Relaxed structures from a DFT study of interstitial H in amorphous Ga-Zn oxide (Ga:Zn = 2:1)

They can include metastable forms and reference structures, such as a clean host or a free molecule. Learned potentials proposed many of the starting structures, and made any amorphous part.

A periodic cell (Ga48HO96Zn24, charge -1), relaxed in r2SCAN:
169
Lattice="12.9038 0 0 0 12.9038 0 0 0 12.9038" pbc="T T T"
O 6.674 6.215 0.045
Ga 5.567 2.639 0.149
O 9.061 0.248 0.156
O 10.936 2.713 0.172
Zn 2.505 4.669 0.223
O 5.851 0.712 0.311
Ga 9.13 3.268 0.255
O 9.412 5.105 0.256
Ga 12.192 10.886 0.3
H 0.738 1.193 0.438
Ga 4.807 9.215 0.502
O 0.795 3.786 0.648
O 4.395 10.943 0.553
O 3.741 3.132 0.745
O 3.213 0.362 1.083
O 9.045 10.366 1.082
O 11.49 12.454 1.137
O 11.924 6.195 1.312
O 6.415 8.843 1.346
O 11.657 9.4 1.278
Ga 9.679 12.022 1.487
Ga 5.005 12.36 1.542
Ga 1.889 7.712 1.583
Ga 6.995 7.076 1.7
O 8.809 7.267 1.699
O 3.669 8.294 1.654
Ga 10.148 6.052 1.821
Zn 0.008 0.858 1.877
O 2.057 5.902 1.853
O 8.946 2.616 2.001
O 5.956 3.106 1.957
Zn 0.312 4.918 2.118
Ga 7.581 10.05 2.056
O 6.726 11.713 2.283
Ga 4.17 3.307 2.522
Zn 10.662 3.002 2.645
Ga 2.738 0.438 2.866
Ga 7.464 2.95 3.002
O 0.99 8.567 2.959
Ga 12.114 9.106 2.992
O 12.265 2.261 3.098
O 5.92 6.812 3.136
O 10.333 4.866 3.21
O 1.034 12.794 3.233
Ga 4.538 8.002 3.312
O 9.312 12.272 3.263
O 4.251 12.395 3.31
O 3.11 2.159 3.513
O 4.132 4.639 3.709
O 10.973 7.794 3.692
Ga 7.549 12.587 3.72
O 8.047 9.386 3.764
O 7.602 4.503 3.928
Zn 2.449 5.569 3.945
O 7.125 1.429 4.001
O 0.604 4.736 4.035
O 5.055 9.613 4.044
O 11.933 10.66 4.029
O 3.14 7.388 4.33
Zn 5.826 5.236 4.424
Ga 0.148 3.008 4.583
Ga 9.417 8.294 4.569
Zn 3.803 11.067 4.635
Zn 12.161 6.374 4.712
Zn 10.213 11.212 4.707
Ga 0.413 11.756 4.672
Ga 9.256 5.103 4.77
Ga 1.755 8.698 4.841
O 1.867 10.601 4.766
Ga 6.638 9.876 4.93
O 8.497 6.797 5.014
O 7.104 11.627 5.253
O 1.31 1.817 5.438
Ga 3.028 2.421 5.413
O 0.655 7.361 5.438
Zn 6.153 1.812 5.594
O 10.87 5.561 5.807
O 9.815 9.508 5.929
O 4.303 1.293 5.994
O 9.183 3.682 6.125
O 9.572 12.371 6.075
O 12.097 2.906 6.152
O 6.187 3.626 6.183
O 2.978 4.073 6.209
O 5.239 6.162 6.157
O 12.517 12.621 6.151
Zn 7.042 6.906 6.271
Zn 3.655 7.168 6.441
O 6.633 8.794 6.393
O 2.785 8.866 6.49
O 4.4 11.327 6.51
Ga 10.892 4.069 6.876
Ga 0.222 1.366 6.966
Ga 7.927 12.282 6.965
O 6.66 0.706 7.136
Ga 4.897 0.054 7.248
Ga 7.69 3.909 7.161
Zn 4.788 4.483 7.155
Zn 0.664 7.388 7.417
O 12.538 9.033 7.388
Ga 10.796 12.65 7.398
Ga 10.785 9.442 7.478
Ga 3.309 10.23 7.536
O 7.656 5.702 7.677
O 2.352 6.477 7.691
Ga 2.274 4.698 7.842
O 11.522 1.28 8.082
Ga 6.331 9.383 8.072
O 7.05 11.067 8.162
O 1.437 1.231 8.354
O 2.025 11.141 8.419
O 11.203 11.112 8.371
O 9.019 0.066 8.47
Zn 0.318 10.412 8.536
O 0.77 4.063 8.577
O 10.838 4.256 8.708
O 4.585 9.345 8.686
O 7.757 3.107 8.782
O 3.793 4.089 8.792
O 4.393 0.088 8.956
O 12.49 6.68 8.982
O 10.207 8.583 9.076
O 7.297 8.222 9.182
Ga 7.206 6.317 9.32
Zn 2.457 12.775 9.328
Ga 8.252 1.454 9.352
Ga 12.383 4.943 9.544
Zn 1.381 2.526 9.728
Ga 11.267 1.649 9.848
Zn 9.222 4.067 9.801
Ga 11.774 8.04 9.967
Ga 7.17 11.552 9.982
O 5.648 5.897 10.072
Ga 8.729 8.892 10.188
O 0.243 9.259 10.172
Zn 10.553 11.419 10.291
O 9.594 2.233 10.445
O 8.721 10.701 10.39
O 8.542 5.71 10.462
Ga 4.526 9.674 10.523
O 7.15 0.458 10.55
Zn 4.744 0.892 10.627
O 12.49 2.773 10.607
Ga 3.945 3.997 10.625
O 11.453 0.131 10.826
O 5.791 10.886 10.894
O 2.913 0.305 11.226
O 5.143 2.694 11.233
O 2.355 3.166 11.222
O 2.902 10.075 11.175
O 12.47 5.215 11.435
Ga 1.293 9.38 11.646
Ga 5.24 6.492 11.724
O 11.195 7.652 11.671
O 4.884 8.301 11.801
O 3.795 5.392 11.89
O 8.595 8.162 11.857
O 11.056 10.479 11.861
Ga 8.436 6.362 12.183
Ga 12.45 3.536 12.278
Ga 7.503 0.811 12.376
Zn 10.899 0.796 12.495
O 7.54 2.689 12.471
Ga 12.466 6.736 12.541
Zn 2.806 11.727 12.5
Zn 2.464 1.707 12.634
O 1.135 7.802 12.741
Zn 10.091 9.074 12.846
O 1.055 10.795 12.845

A periodic cell (Ga48HO96Zn24, charge -1), relaxed in HSE06:
169
Lattice="12.9038 0 0 0 12.9038 0 0 0 12.9038" pbc="T T T"
O 6.672 6.229 0.035
O 9.054 0.251 0.171
Ga 5.566 2.626 0.157
O 10.925 2.712 0.156
Zn 2.508 4.658 0.216
O 5.854 0.706 0.32
Ga 9.126 3.256 0.265
O 9.391 5.093 0.25
Ga 12.192 10.887 0.305
H 0.715 1.206 0.449
Ga 4.806 9.219 0.499
O 4.403 10.946 0.542
O 0.784 3.792 0.634
O 3.746 3.128 0.751
O 3.208 0.359 1.083
O 9.035 10.371 1.087
O 11.486 12.452 1.138
O 11.903 6.184 1.297
O 6.413 8.853 1.344
O 11.652 9.418 1.293
Ga 9.678 12.019 1.487
Ga 5.002 12.354 1.54
Ga 1.884 7.726 1.578
Ga 6.992 7.088 1.684
O 8.802 7.252 1.699
O 3.66 8.315 1.653
O 2.05 5.917 1.837
Ga 10.13 6.03 1.8
Zn 12.89 0.858 1.908
O 8.938 2.623 2.011
O 5.952 3.092 1.963
Zn 0.309 4.926 2.103
Ga 7.578 10.054 2.063
O 6.723 11.71 2.292
Ga 4.17 3.291 2.525
Zn 10.636 3.001 2.691
Ga 2.74 0.433 2.862
Ga 7.455 2.947 3.011
O 0.986 8.567 2.956
Ga 12.116 9.12 2.999
O 12.246 2.268 3.123
O 5.904 6.818 3.104
O 10.308 4.871 3.205
O 1.041 12.802 3.246
Ga 4.535 8.013 3.301
O 9.307 12.266 3.259
O 4.242 12.38 3.297
O 3.124 2.144 3.521
O 4.12 4.631 3.695
O 10.98 7.818 3.709
Ga 7.55 12.583 3.723
O 8.047 9.382 3.765
O 7.59 4.495 3.941
Zn 2.448 5.58 3.899
O 7.127 1.422 4.002
O 0.603 4.739 4.02
O 11.94 10.672 4.032
O 5.064 9.605 4.053
O 3.14 7.394 4.315
Zn 5.812 5.252 4.396
Ga 0.145 3.025 4.592
Ga 9.418 8.297 4.575
Zn 3.809 11.062 4.639
Zn 12.159 6.4 4.717
Zn 10.22 11.223 4.71
Ga 0.42 11.757 4.676
Ga 9.247 5.113 4.77
Ga 1.761 8.7 4.84
O 1.868 10.598 4.764
Ga 6.646 9.869 4.934
O 8.498 6.803 5.019
O 7.118 11.616 5.251
O 1.305 1.838 5.442
Ga 3.028 2.411 5.419
O 0.659 7.376 5.442
Zn 6.154 1.8 5.6
O 10.871 5.561 5.793
O 9.826 9.506 5.931
O 4.3 1.281 5.988
O 9.187 3.699 6.126
O 5.247 6.157 6.136
O 9.574 12.372 6.083
O 12.103 2.921 6.162
O 6.195 3.603 6.203
O 2.989 4.05 6.233
O 12.527 12.625 6.15
Zn 7.044 6.909 6.284
Zn 3.656 7.16 6.425
O 6.636 8.798 6.402
O 2.807 8.87 6.475
O 4.398 11.329 6.517
Ga 10.893 4.082 6.87
Ga 0.218 1.366 6.962
Ga 7.928 12.276 6.967
O 6.655 0.685 7.13
Zn 4.793 4.475 7.142
Ga 4.894 0.054 7.246
Ga 7.695 3.904 7.162
Zn 0.673 7.39 7.419
O 12.537 9.032 7.4
Ga 10.787 12.654 7.407
Ga 10.79 9.446 7.479
Ga 3.319 10.222 7.534
O 7.645 5.692 7.682
O 2.363 6.475 7.682
Ga 2.294 4.701 7.855
O 11.52 1.279 8.081
Ga 6.341 9.385 8.08
O 7.065 11.061 8.169
O 1.42 1.236 8.357
O 2.037 11.124 8.421
O 11.204 11.114 8.365
O 9.019 0.068 8.465
Zn 0.323 10.411 8.539
O 0.789 4.087 8.598
O 10.851 4.281 8.698
O 4.595 9.345 8.687
O 7.78 3.091 8.771
O 3.808 4.107 8.804
O 4.381 0.117 8.947
O 12.502 6.691 8.988
O 10.214 8.588 9.074
O 7.312 8.219 9.176
Ga 7.211 6.318 9.321
Zn 2.452 12.777 9.307
Ga 8.269 1.448 9.364
Ga 12.389 4.959 9.541
Zn 1.372 2.538 9.73
Ga 11.276 1.643 9.847
Zn 9.234 4.066 9.781
Ga 11.781 8.049 9.961
Ga 7.181 11.546 9.986
O 5.654 5.92 10.071
Ga 8.737 8.884 10.186
O 0.241 9.268 10.179
Zn 10.558 11.409 10.293
O 9.608 2.236 10.435
O 8.725 10.688 10.391
O 8.536 5.699 10.459
Ga 4.525 9.667 10.523
O 7.18 0.444 10.559
Zn 4.71 0.903 10.625
O 12.49 2.763 10.612
Ga 3.95 3.993 10.631
O 11.443 0.131 10.824
O 5.794 10.873 10.873
O 2.894 0.297 11.221
O 5.146 2.691 11.243
O 2.37 3.157 11.222
O 2.905 10.053 11.184
O 12.457 5.212 11.43
Ga 1.291 9.376 11.646
Ga 5.236 6.496 11.719
O 11.211 7.66 11.662
O 8.612 8.146 11.848
O 4.884 8.302 11.806
O 3.802 5.389 11.886
O 11.057 10.484 11.872
Ga 8.426 6.352 12.173
Ga 12.436 3.535 12.272
Ga 7.501 0.804 12.381
Zn 10.892 0.789 12.495
O 7.539 2.676 12.486
Ga 12.46 6.732 12.535
Zn 2.802 11.72 12.497
Zn 2.455 1.698 12.632
O 1.124 7.803 12.742
Zn 10.089 9.082 12.848
O 1.049 10.787 12.841

A periodic cell (Ga48HO96Zn24, charge -1), relaxed in r2SCAN:
169
Lattice="12.9038 0 0 0 12.9038 0 0 0 12.9038" pbc="T T T"
O 6.655 6.241 0.046
Ga 5.646 2.62 0.14
O 10.992 2.683 0.203
Ga 9.11 3.043 0.205
Zn 2.522 4.648 0.208
O 9.349 4.94 0.195
Ga 12.24 10.858 0.307
O 9.184 0.437 0.357
O 5.653 0.739 0.479
Ga 4.808 9.281 0.462
O 0.832 3.682 0.608
O 4.324 11.016 0.582
O 3.778 3.093 0.731
O 1.843 0.739 1.084
O 11.634 12.463 1.147
O 9.184 10.396 1.19
O 11.9 6.065 1.264
O 6.449 8.927 1.298
O 11.731 9.362 1.273
O 8.825 7.172 1.539
Ga 9.79 12.085 1.546
Ga 1.913 7.698 1.579
O 3.692 8.321 1.621
Ga 5.204 12.25 1.611
Ga 10.105 5.877 1.725
Ga 6.993 7.133 1.667
O 2.055 5.881 1.826
O 6 3.229 1.93
Zn 0.035 0.762 2.018
O 8.969 2.658 2.034
Zn 0.342 4.829 2.092
Ga 7.669 10.059 2.062
O 6.801 11.692 2.415
Ga 4.213 3.366 2.494
Zn 10.7 2.993 2.614
Ga 2.58 0.587 2.777
O 12.344 2.325 3.046
Ga 7.479 3.003 2.994
O 1.012 8.55 2.955
Ga 12.136 9.11 3.009
O 5.962 6.912 3.137
O 4.066 12.456 3.057
O 10.345 4.859 3.223
Ga 4.549 8.07 3.297
O 9.419 12.309 3.33
O 3.128 2.23 3.488
O 1.021 12.851 3.498
O 4.162 4.711 3.667
O 10.997 7.825 3.732
O 8.063 9.366 3.768
Ga 7.676 12.636 3.803
O 7.608 4.543 3.947
O 7.131 1.455 3.969
O 0.618 4.752 4.024
Zn 2.458 5.585 3.959
O 5.056 9.709 3.996
O 11.957 10.647 4.074
O 3.174 7.415 4.314
Zn 5.846 5.305 4.399
Zn 3.765 11.16 4.535
Ga 0.158 3.033 4.593
Ga 9.447 8.31 4.61
Zn 12.167 6.372 4.694
Ga 9.27 5.114 4.784
Ga 1.773 8.679 4.836
O 1.889 10.572 4.777
Zn 10.258 11.215 4.788
Ga 0.424 11.713 4.795
Ga 6.646 9.914 4.909
O 8.526 6.814 5.041
O 7.151 11.644 5.279
Ga 3.054 2.461 5.39
O 0.681 7.334 5.434
O 1.329 1.898 5.495
Zn 6.186 1.854 5.578
O 10.892 5.554 5.812
O 4.327 1.3 5.902
O 9.815 9.531 5.968
O 12.05 2.874 6.118
O 9.179 3.698 6.145
O 5.257 6.2 6.142
O 9.584 12.393 6.132
O 6.205 3.644 6.202
O 3.005 4.124 6.172
O 12.528 12.604 6.248
Zn 7.063 6.932 6.285
O 6.628 8.822 6.368
O 4.368 11.375 6.432
Zn 3.679 7.194 6.471
O 2.752 8.856 6.511
Ga 10.892 4.06 6.88
Ga 0.219 1.385 6.982
Ga 7.94 12.315 7.027
O 6.662 0.73 7.107
Zn 4.807 4.524 7.136
Ga 4.899 0.087 7.194
Ga 7.697 3.918 7.195
Zn 0.688 7.422 7.41
O 12.557 9.072 7.372
Ga 10.8 9.464 7.508
Ga 3.308 10.261 7.477
Ga 10.791 12.682 7.468
O 7.642 5.717 7.696
O 2.369 6.495 7.715
Ga 2.29 4.714 7.818
O 11.516 1.332 8.102
Ga 6.349 9.407 8.055
O 7.042 11.093 8.18
O 1.427 1.23 8.375
O 11.206 11.125 8.412
O 2.063 11.152 8.444
O 9.024 0.125 8.529
O 0.766 4.075 8.523
Zn 0.341 10.438 8.542
O 4.581 9.322 8.605
O 10.85 4.263 8.716
O 7.782 3.132 8.822
O 3.812 4.109 8.761
O 4.38 0.194 8.891
O 12.504 6.702 8.972
O 10.207 8.582 9.083
O 7.28 8.232 9.184
Ga 7.189 6.326 9.339
Zn 2.503 12.815 9.325
Ga 8.232 1.485 9.466
Ga 12.403 4.963 9.519
Zn 1.394 2.565 9.698
Zn 9.238 4.112 9.822
Ga 11.259 1.687 9.865
Ga 11.77 8.038 9.971
Ga 7.14 11.559 10.028
O 5.628 5.89 10.087
Ga 8.72 8.888 10.193
O 0.223 9.273 10.173
Zn 10.537 11.425 10.312
Ga 4.497 9.615 10.441
O 8.707 10.698 10.372
O 7.05 0.476 10.523
O 9.606 2.285 10.521
O 8.532 5.747 10.479
Zn 4.889 0.926 10.563
O 12.521 2.771 10.613
Ga 4.007 4.052 10.593
O 11.464 0.143 10.807
O 5.684 10.888 10.803
O 5.172 2.744 11.229
O 2.391 3.229 11.156
O 2.9 10.018 11.154
O 3.039 0.337 11.263
O 12.487 5.226 11.412
Ga 1.292 9.33 11.633
Ga 5.232 6.509 11.741
O 11.213 7.665 11.684
O 4.904 8.324 11.787
O 3.784 5.42 11.89
O 8.612 8.168 11.865
O 11.039 10.527 11.907
Ga 8.446 6.355 12.229
Ga 12.431 3.564 12.267
Zn 2.791 11.701 12.37
Ga 7.429 0.405 12.53
Zn 10.938 0.769 12.485
Zn 2.532 1.828 12.536
O 7.514 2.386 12.518
Ga 12.469 6.726 12.549
H 7.261 11.746 12.567
O 1.145 7.773 12.738
O 1.09 10.76 12.815
Zn 10.108 9.078 12.86

A periodic cell (Ga48HO96Zn24, charge -1), relaxed in HSE06:
169
Lattice="12.9038 0 0 0 12.9038 0 0 0 12.9038" pbc="T T T"
O 6.653 6.25 0.036
Ga 5.646 2.61 0.149
O 10.972 2.691 0.187
Ga 9.101 3.051 0.224
Zn 2.519 4.633 0.203
O 9.33 4.945 0.2
Ga 12.245 10.871 0.308
O 9.174 0.434 0.372
O 5.661 0.734 0.486
Ga 4.811 9.279 0.46
O 0.807 3.707 0.599
O 4.338 11.014 0.57
O 3.779 3.087 0.738
O 1.823 0.767 1.108
O 11.629 12.469 1.147
O 9.175 10.399 1.192
O 11.879 6.073 1.25
O 6.449 8.932 1.298
O 11.73 9.394 1.288
Ga 9.79 12.08 1.547
O 8.814 7.171 1.552
Ga 1.908 7.715 1.572
O 3.683 8.341 1.621
Ga 5.206 12.243 1.609
Ga 10.09 5.88 1.717
Ga 6.989 7.141 1.653
O 2.047 5.9 1.813
O 5.994 3.21 1.939
Zn 0.025 0.761 2.044
O 8.958 2.664 2.044
Zn 0.331 4.853 2.08
Ga 7.667 10.06 2.069
O 6.798 11.689 2.42
Ga 4.211 3.346 2.5
Zn 10.676 2.997 2.655
Ga 2.577 0.583 2.78
Ga 7.47 2.998 3.007
O 1.009 8.553 2.953
Ga 12.14 9.124 3.015
O 4.054 12.441 3.039
O 12.314 2.316 3.078
O 5.943 6.914 3.108
O 10.32 4.867 3.215
Ga 4.546 8.08 3.288
O 9.412 12.301 3.326
O 3.148 2.21 3.503
O 1.026 12.851 3.511
O 4.148 4.701 3.654
O 11 7.844 3.738
O 8.063 9.365 3.771
Ga 7.676 12.631 3.805
Zn 2.455 5.601 3.903
O 7.135 1.448 3.977
O 7.594 4.534 3.961
O 0.616 4.751 4.009
O 5.064 9.703 4.004
O 11.963 10.653 4.082
O 3.173 7.422 4.3
Zn 5.828 5.319 4.374
Zn 3.768 11.155 4.536
Ga 0.155 3.043 4.599
Ga 9.447 8.31 4.61
Zn 12.165 6.394 4.7
Ga 9.26 5.122 4.78
Ga 1.779 8.682 4.837
O 1.889 10.57 4.78
Zn 10.259 11.219 4.788
Ga 0.428 11.713 4.801
Ga 6.652 9.909 4.915
O 8.524 6.818 5.041
O 7.164 11.634 5.278
Ga 3.054 2.445 5.401
O 0.68 7.351 5.435
O 1.325 1.909 5.497
Zn 6.187 1.84 5.588
O 10.889 5.555 5.796
O 4.326 1.285 5.904
O 9.828 9.524 5.966
O 12.063 2.893 6.133
O 9.182 3.713 6.143
O 5.265 6.192 6.126
O 9.586 12.39 6.137
O 6.211 3.621 6.224
O 3.018 4.092 6.205
Zn 7.065 6.935 6.294
O 12.537 12.606 6.252
O 6.636 8.827 6.377
O 4.37 11.372 6.437
Zn 3.68 7.184 6.458
O 2.773 8.857 6.499
Ga 10.892 4.074 6.872
Ga 0.219 1.385 6.981
Ga 7.945 12.307 7.032
O 6.662 0.707 7.104
Zn 4.812 4.513 7.131
Ga 4.902 0.079 7.194
Ga 7.702 3.918 7.193
Zn 0.697 7.425 7.409
O 12.558 9.074 7.381
Ga 10.807 9.468 7.506
Ga 3.319 10.253 7.476
Ga 10.789 12.684 7.471
O 7.637 5.712 7.698
O 2.376 6.49 7.702
Ga 2.306 4.715 7.834
O 11.517 1.328 8.102
Ga 6.361 9.411 8.063
O 7.06 11.089 8.192
O 1.415 1.238 8.382
O 2.076 11.143 8.441
O 11.208 11.127 8.404
O 9.027 0.124 8.522
Zn 0.348 10.44 8.541
O 0.782 4.099 8.551
O 4.593 9.32 8.605
O 10.857 4.29 8.703
O 7.797 3.121 8.809
O 3.823 4.126 8.78
O 4.378 0.211 8.884
O 12.51 6.715 8.972
O 10.214 8.591 9.08
O 7.299 8.232 9.178
Ga 7.2 6.33 9.338
Zn 2.506 12.821 9.303
Ga 8.238 1.479 9.461
Ga 12.401 4.983 9.513
Zn 1.372 2.577 9.707
Zn 9.245 4.104 9.805
Ga 11.261 1.677 9.864
Ga 11.776 8.051 9.963
Ga 7.151 11.554 10.042
O 5.638 5.92 10.081
Ga 8.729 8.885 10.192
O 0.225 9.281 10.172
Zn 10.546 11.418 10.311
Ga 4.502 9.595 10.439
O 8.714 10.69 10.377
O 7.06 0.472 10.52
O 9.61 2.279 10.501
O 8.53 5.734 10.476
Zn 4.89 0.923 10.561
O 12.51 2.763 10.622
Ga 3.998 4.033 10.606
O 11.453 0.144 10.814
O 5.697 10.858 10.79
O 5.169 2.737 11.242
O 2.393 3.211 11.167
O 2.903 9.99 11.15
O 3.043 0.324 11.262
O 12.467 5.229 11.404
Ga 1.287 9.326 11.63
Ga 5.228 6.505 11.733
O 11.23 7.681 11.674
O 4.897 8.316 11.794
O 3.791 5.408 11.887
O 8.632 8.152 11.857
O 11.048 10.532 11.912
Ga 8.434 6.346 12.216
Ga 12.411 3.569 12.262
Zn 2.807 11.67 12.342
Ga 7.432 0.41 12.532
Zn 10.918 0.773 12.487
Zn 2.539 1.805 12.54
O 7.515 2.385 12.528
Ga 12.462 6.726 12.54
H 7.26 11.747 12.547
O 1.134 7.777 12.737
O 1.089 10.76 12.798
Zn 10.112 9.09 12.859
